Relaxed surfaces of Bi2CuO4 (P4/ncc)

Miller indices refer to the conventional cell with roughly a = 8.5 Å, c = 5.9 Å. A slab's termination, or an adsorbate's site, needn't be the most stable one. Unless it was free, the lattice is the bulk crystal's, which may come from another functional.

A (001) slab (16 Bi, 8 Cu and 32 O atoms), relaxed in r2SCAN:
56
Lattice="8.4974 0 0 0 8.4974 0 0 0 25.2504" pbc="T T F"
Cu 2.124 2.124 7.259
O 1.495 0.307 7.451
O 3.942 1.495 7.451
O 0.307 2.753 7.451
O 2.753 3.942 7.451
Bi 8.068 0.659 8.179
Bi 4.678 3.589 8.179
Bi 0.659 4.678 8.179
Bi 3.589 8.068 8.179
O 7.164 4.601 9.23
O 4.601 5.582 9.23
O 8.145 7.164 9.23
O 5.582 8.145 9.23
Cu 6.373 6.373 9.297
O 3.053 0.392 10.127
O 0.392 1.195 10.127
Cu 2.124 2.124 10.071
O 3.857 3.053 10.127
O 1.195 3.857 10.127
Bi 5.042 0.629 11.13
Bi 7.704 3.62 11.13
Bi 3.62 5.042 11.13
Bi 0.629 7.704 11.13
O 5.496 4.66 12.067
O 8.086 5.496 12.067
O 4.66 7.25 12.067
O 7.25 8.086 12.067
Cu 6.373 6.373 12.174
Cu 2.124 2.124 13.075
O 1.247 0.411 13.182
O 3.837 1.247 13.182
O 0.411 3.001 13.182
O 3.001 3.837 13.182
Bi 7.868 0.794 14.119
Bi 4.878 3.455 14.119
Bi 0.794 4.878 14.119
Bi 3.455 7.868 14.119
O 7.303 4.64 15.123
O 4.64 5.443 15.123
O 8.106 7.303 15.123
O 5.443 8.106 15.123
Cu 6.373 6.373 15.179
O 2.914 0.351 16.019
O 0.351 1.334 16.019
Cu 2.124 2.124 15.953
O 3.897 2.914 16.019
O 1.334 3.897 16.019
Bi 4.907 0.429 17.071
Bi 7.839 3.82 17.071
Bi 3.82 4.907 17.071
Bi 0.429 7.839 17.071
O 5.745 4.555 17.798
O 8.191 5.745 17.798
O 4.555 7.001 17.798
O 7.001 8.191 17.798
Cu 6.373 6.373 17.99

A (001) slab with OH added as an adsorbate (16 Bi, 8 Cu, 1 H and 33 O atoms, net moment 1 μB), relaxed in r2SCAN with the first 28 atoms held:
58
Lattice="8.4974 0 0 0 8.4974 0 0 0 25.2504" pbc="T T F"
Cu 2.124 2.124 6.009
O 1.495 0.307 6.201
O 3.942 1.495 6.201
O 0.307 2.753 6.201
O 2.753 3.942 6.201
Bi 8.068 0.659 6.929
Bi 4.678 3.589 6.929
Bi 0.659 4.678 6.929
Bi 3.589 8.068 6.929
O 7.164 4.601 7.98
O 4.601 5.582 7.98
Cu 6.373 6.373 8.047
O 8.145 7.164 7.98
O 5.582 8.145 7.98
Cu 2.124 2.124 8.821
O 3.053 0.392 8.877
O 0.392 1.195 8.877
O 3.857 3.053 8.877
O 1.195 3.857 8.877
Bi 5.042 0.629 9.88
Bi 7.704 3.62 9.88
Bi 3.62 5.042 9.88
Bi 0.629 7.704 9.88
O 5.496 4.66 10.817
O 8.086 5.496 10.817
O 4.66 7.25 10.817
O 7.25 8.086 10.817
Cu 6.373 6.373 10.924
Cu 2.163 2.121 11.823
O 1.277 0.406 11.921
O 0.452 3.007 11.881
O 3.869 1.255 11.964
O 3.03 3.848 11.96
Bi 0.833 4.905 12.77
Bi 7.901 0.794 12.866
Bi 4.92 3.47 12.875
Bi 3.465 7.859 12.929
O 7.368 4.659 13.848
O 4.743 5.444 13.917
Cu 6.444 6.402 13.927
O 8.148 7.362 13.893
O 5.48 8.124 13.9
O 0.433 1.381 14.718
Cu 2.202 2.175 14.716
O 2.986 0.425 14.835
O 3.979 2.945 14.789
O 1.358 3.909 14.773
O 2.148 6.371 14.979
H 1.643 5.535 15.053
Bi 5.012 0.474 15.818
Bi 7.875 3.806 15.761
Bi 0.661 7.901 15.807
Bi 3.872 4.948 15.866
O 8.221 5.794 16.507
O 7.032 8.128 16.544
O 5.922 4.685 16.593
O 4.741 6.995 16.589
Cu 6.492 6.409 16.664

A (001) slab with OH added as an adsorbate (16 Bi, 8 Cu, 1 H and 33 O atoms, net moment 1 μB), relaxed in r2SCAN with the first 28 atoms held:
58
Lattice="8.4974 0 0 0 8.4974 0 0 0 25.2504" pbc="T T F"
Cu 2.124 2.124 6.009
O 1.495 0.307 6.201
O 3.942 1.495 6.201
O 0.307 2.753 6.201
O 2.753 3.942 6.201
Bi 8.068 0.659 6.929
Bi 4.678 3.589 6.929
Bi 0.659 4.678 6.929
Bi 3.589 8.068 6.929
O 7.164 4.601 7.98
O 4.601 5.582 7.98
Cu 6.373 6.373 8.047
O 8.145 7.164 7.98
O 5.582 8.145 7.98
Cu 2.124 2.124 8.821
O 3.053 0.392 8.877
O 0.392 1.195 8.877
O 3.857 3.053 8.877
O 1.195 3.857 8.877
Bi 5.042 0.629 9.88
Bi 7.704 3.62 9.88
Bi 3.62 5.042 9.88
Bi 0.629 7.704 9.88
O 5.496 4.66 10.817
O 8.086 5.496 10.817
O 4.66 7.25 10.817
O 7.25 8.086 10.817
Cu 6.373 6.373 10.924
Cu 2.138 2.096 11.824
O 1.231 0.399 11.928
O 3.83 1.2 11.898
O 0.416 2.981 11.945
O 2.985 3.827 11.9
Bi 7.858 0.784 12.844
Bi 4.895 3.561 12.853
Bi 0.809 4.856 12.854
Bi 3.51 7.825 12.875
O 4.67 5.504 13.71
O 7.294 4.625 13.838
O 8.116 7.288 13.845
Cu 6.366 6.374 13.863
O 5.46 8.131 13.867
O 3.838 2.996 14.714
O 2.946 0.371 14.828
O 0.341 1.297 14.816
Cu 2.102 2.123 14.772
O 1.266 3.892 14.83
Bi 4.913 0.536 15.801
Bi 7.754 3.789 15.771
Bi 0.479 7.81 15.756
Bi 3.623 4.728 15.978
O 5.703 4.71 16.541
O 8.051 5.742 16.521
O 7.033 8.121 16.547
Cu 6.337 6.422 16.64
O 4.656 7.117 16.64
O 3.248 3.056 17.317
H 3.291 3.288 18.251

A (001) slab with OH added as an adsorbate (16 Bi, 8 Cu, 1 H and 33 O atoms, net moment 1 μB), relaxed in r2SCAN with the first 28 atoms held:
58
Lattice="8.4974 0 0 0 8.4974 0 0 0 25.2504" pbc="T T F"
Cu 2.124 2.124 6.009
O 1.495 0.307 6.201
O 3.942 1.495 6.201
O 0.307 2.753 6.201
O 2.753 3.942 6.201
Bi 8.068 0.659 6.929
Bi 4.678 3.589 6.929
Bi 0.659 4.678 6.929
Bi 3.589 8.068 6.929
O 7.164 4.601 7.98
O 4.601 5.582 7.98
Cu 6.373 6.373 8.047
O 8.145 7.164 7.98
O 5.582 8.145 7.98
Cu 2.124 2.124 8.821
O 3.053 0.392 8.877
O 0.392 1.195 8.877
O 3.857 3.053 8.877
O 1.195 3.857 8.877
Bi 5.042 0.629 9.88
Bi 7.704 3.62 9.88
Bi 3.62 5.042 9.88
Bi 0.629 7.704 9.88
O 5.496 4.66 10.817
O 8.086 5.496 10.817
O 4.66 7.25 10.817
O 7.25 8.086 10.817
Cu 6.373 6.373 10.924
Cu 2.119 2.104 11.783
O 1.219 0.399 11.905
O 3.822 1.211 11.909
O 0.442 3.03 11.863
O 3.036 3.804 11.912
Bi 4.915 3.405 12.822
Bi 0.829 4.883 12.813
Bi 3.424 7.836 12.839
Bi 7.871 0.747 12.937
O 7.389 4.592 13.849
O 4.702 5.338 13.894
O 5.331 8.001 13.905
Cu 6.388 6.331 13.95
O 8.072 7.314 13.951
O 0.552 1.517 14.631
Cu 2.237 2.132 14.619
O 2.833 0.391 14.668
O 1.556 3.86 14.678
O 3.973 2.781 14.751
Bi 7.976 3.726 15.756
Bi 4.875 0.355 15.884
O 6.977 0.693 15.861
Bi 3.961 4.854 15.86
Bi 0.176 7.953 16.033
O 8.336 5.697 16.435
O 5.893 4.386 16.504
O 4.795 6.838 16.607
Cu 6.537 6.11 17.089
O 7.421 7.51 18.021
H 6.869 8.282 18.181

A (001) slab with OH added as an adsorbate (16 Bi, 8 Cu, 1 H and 33 O atoms, net moment 1 μB), relaxed in r2SCAN with the first 28 atoms held:
58
Lattice="8.4974 0 0 0 8.4974 0 0 0 25.2504" pbc="T T F"
Cu 2.124 2.124 6.009
O 1.495 0.307 6.201
O 3.942 1.495 6.201
O 0.307 2.753 6.201
O 2.753 3.942 6.201
Bi 8.068 0.659 6.929
Bi 4.678 3.589 6.929
Bi 0.659 4.678 6.929
Bi 3.589 8.068 6.929
O 7.164 4.601 7.98
O 4.601 5.582 7.98
Cu 6.373 6.373 8.047
O 8.145 7.164 7.98
O 5.582 8.145 7.98
Cu 2.124 2.124 8.821
O 3.053 0.392 8.877
O 0.392 1.195 8.877
O 3.857 3.053 8.877
O 1.195 3.857 8.877
Bi 5.042 0.629 9.88
Bi 7.704 3.62 9.88
Bi 3.62 5.042 9.88
Bi 0.629 7.704 9.88
O 5.496 4.66 10.817
O 8.086 5.496 10.817
O 4.66 7.25 10.817
O 7.25 8.086 10.817
Cu 6.373 6.373 10.924
Cu 2.121 2.097 11.78
O 1.214 0.401 11.893
O 3.824 1.206 11.912
O 0.445 3.031 11.864
O 3.046 3.793 11.907
Bi 4.93 3.394 12.804
Bi 0.847 4.882 12.81
Bi 3.436 7.827 12.842
Bi 7.859 0.764 12.922
O 7.418 4.608 13.868
O 4.713 5.325 13.873
Cu 6.396 6.333 13.939
O 8.09 7.318 13.933
O 5.333 7.991 13.884
O 0.594 1.514 14.61
Cu 2.274 2.132 14.613
O 2.868 0.393 14.688
O 4.009 2.769 14.745
O 1.589 3.864 14.669
O 6.98 0.76 15.648
Bi 7.997 3.755 15.777
Bi 3.97 4.84 15.837
Bi 4.902 0.369 15.893
Bi 0.162 8.044 15.968
O 5.916 4.397 16.481
O 8.347 5.718 16.504
O 4.783 6.829 16.543
Cu 6.531 6.151 17.015
O 7.223 7.716 17.894
H 7.76 7.354 18.609

A (001) slab (16 Bi, 8 Cu and 32 O atoms), relaxed in HSE06+D4 with the first 28 atoms held:
56
Lattice="8.4974 0 0 0 8.4974 0 0 0 25.2504" pbc="T T F"
Cu 2.124 2.124 6.009
O 1.495 0.307 6.201
O 3.942 1.495 6.201
O 0.307 2.753 6.201
O 2.753 3.942 6.201
Bi 8.068 0.659 6.929
Bi 4.678 3.589 6.929
Bi 0.659 4.678 6.929
Bi 3.589 8.068 6.929
O 7.164 4.601 7.98
O 4.601 5.582 7.98
Cu 6.373 6.373 8.047
O 8.145 7.164 7.98
O 5.582 8.145 7.98
Cu 2.124 2.124 8.821
O 3.053 0.392 8.877
O 0.392 1.195 8.877
O 3.857 3.053 8.877
O 1.195 3.857 8.877
Bi 5.042 0.629 9.88
Bi 7.704 3.62 9.88
Bi 3.62 5.042 9.88
Bi 0.629 7.704 9.88
O 5.496 4.66 10.817
O 8.086 5.496 10.817
O 4.66 7.25 10.817
O 7.25 8.086 10.817
Cu 6.373 6.373 10.924
Cu 2.124 2.124 11.787
O 1.231 0.42 11.893
O 3.829 1.231 11.893
O 0.42 3.017 11.893
O 3.017 3.829 11.893
Bi 7.871 0.795 12.822
Bi 4.875 3.453 12.822
Bi 0.795 4.875 12.822
Bi 3.453 7.871 12.822
O 7.318 4.653 13.802
O 4.653 5.428 13.802
Cu 6.373 6.373 13.848
O 8.093 7.318 13.802
O 5.428 8.093 13.802
O 2.934 0.358 14.706
O 0.358 1.315 14.706
Cu 2.124 2.124 14.661
O 3.891 2.934 14.706
O 1.315 3.891 14.706
Bi 4.912 0.414 15.735
Bi 7.834 3.834 15.735
Bi 3.834 4.912 15.735
Bi 0.414 7.834 15.735
O 5.738 4.559 16.458
O 8.187 5.738 16.458
O 4.559 7.008 16.458
O 7.008 8.187 16.458
Cu 6.373 6.373 16.686

A (001) slab with OH added as an adsorbate (16 Bi, 8 Cu, 1 H and 33 O atoms, net moment 1 μB), relaxed in HSE06+D4 with the first 28 atoms held:
58
Lattice="8.4974 0 0 0 8.4974 0 0 0 25.2504" pbc="T T F"
Cu 2.124 2.124 6.009
O 1.495 0.307 6.201
O 3.942 1.495 6.201
O 0.307 2.753 6.201
O 2.753 3.942 6.201
Bi 8.068 0.659 6.929
Bi 4.678 3.589 6.929
Bi 0.659 4.678 6.929
Bi 3.589 8.068 6.929
O 7.164 4.601 7.98
O 4.601 5.582 7.98
Cu 6.373 6.373 8.047
O 8.145 7.164 7.98
O 5.582 8.145 7.98
Cu 2.124 2.124 8.821
O 3.053 0.392 8.877
O 0.392 1.195 8.877
O 3.857 3.053 8.877
O 1.195 3.857 8.877
Bi 5.042 0.629 9.88
Bi 7.704 3.62 9.88
Bi 3.62 5.042 9.88
Bi 0.629 7.704 9.88
O 5.496 4.66 10.817
O 8.086 5.496 10.817
O 4.66 7.25 10.817
O 7.25 8.086 10.817
Cu 6.373 6.373 10.924
Cu 2.143 2.099 11.786
O 1.213 0.415 11.884
O 3.821 1.18 11.856
O 0.431 3.002 11.904
O 3.006 3.818 11.862
Bi 7.86 0.792 12.79
Bi 4.896 3.57 12.812
Bi 0.812 4.859 12.802
Bi 3.512 7.825 12.824
O 4.685 5.503 13.631
O 7.314 4.644 13.765
Cu 6.369 6.38 13.784
O 8.104 7.313 13.773
O 5.446 8.129 13.799
Cu 2.105 2.132 14.736
O 3.832 3.026 14.665
O 2.968 0.384 14.771
O 0.347 1.286 14.753
O 1.246 3.896 14.767
Bi 4.917 0.535 15.707
Bi 7.754 3.808 15.68
Bi 0.471 7.818 15.666
Bi 3.627 4.757 15.891
O 5.694 4.743 16.439
O 8.036 5.745 16.429
O 7.043 8.113 16.46
Cu 6.341 6.434 16.566
O 4.678 7.137 16.559
O 3.224 3.158 17.278
H 3.26 3.399 18.205
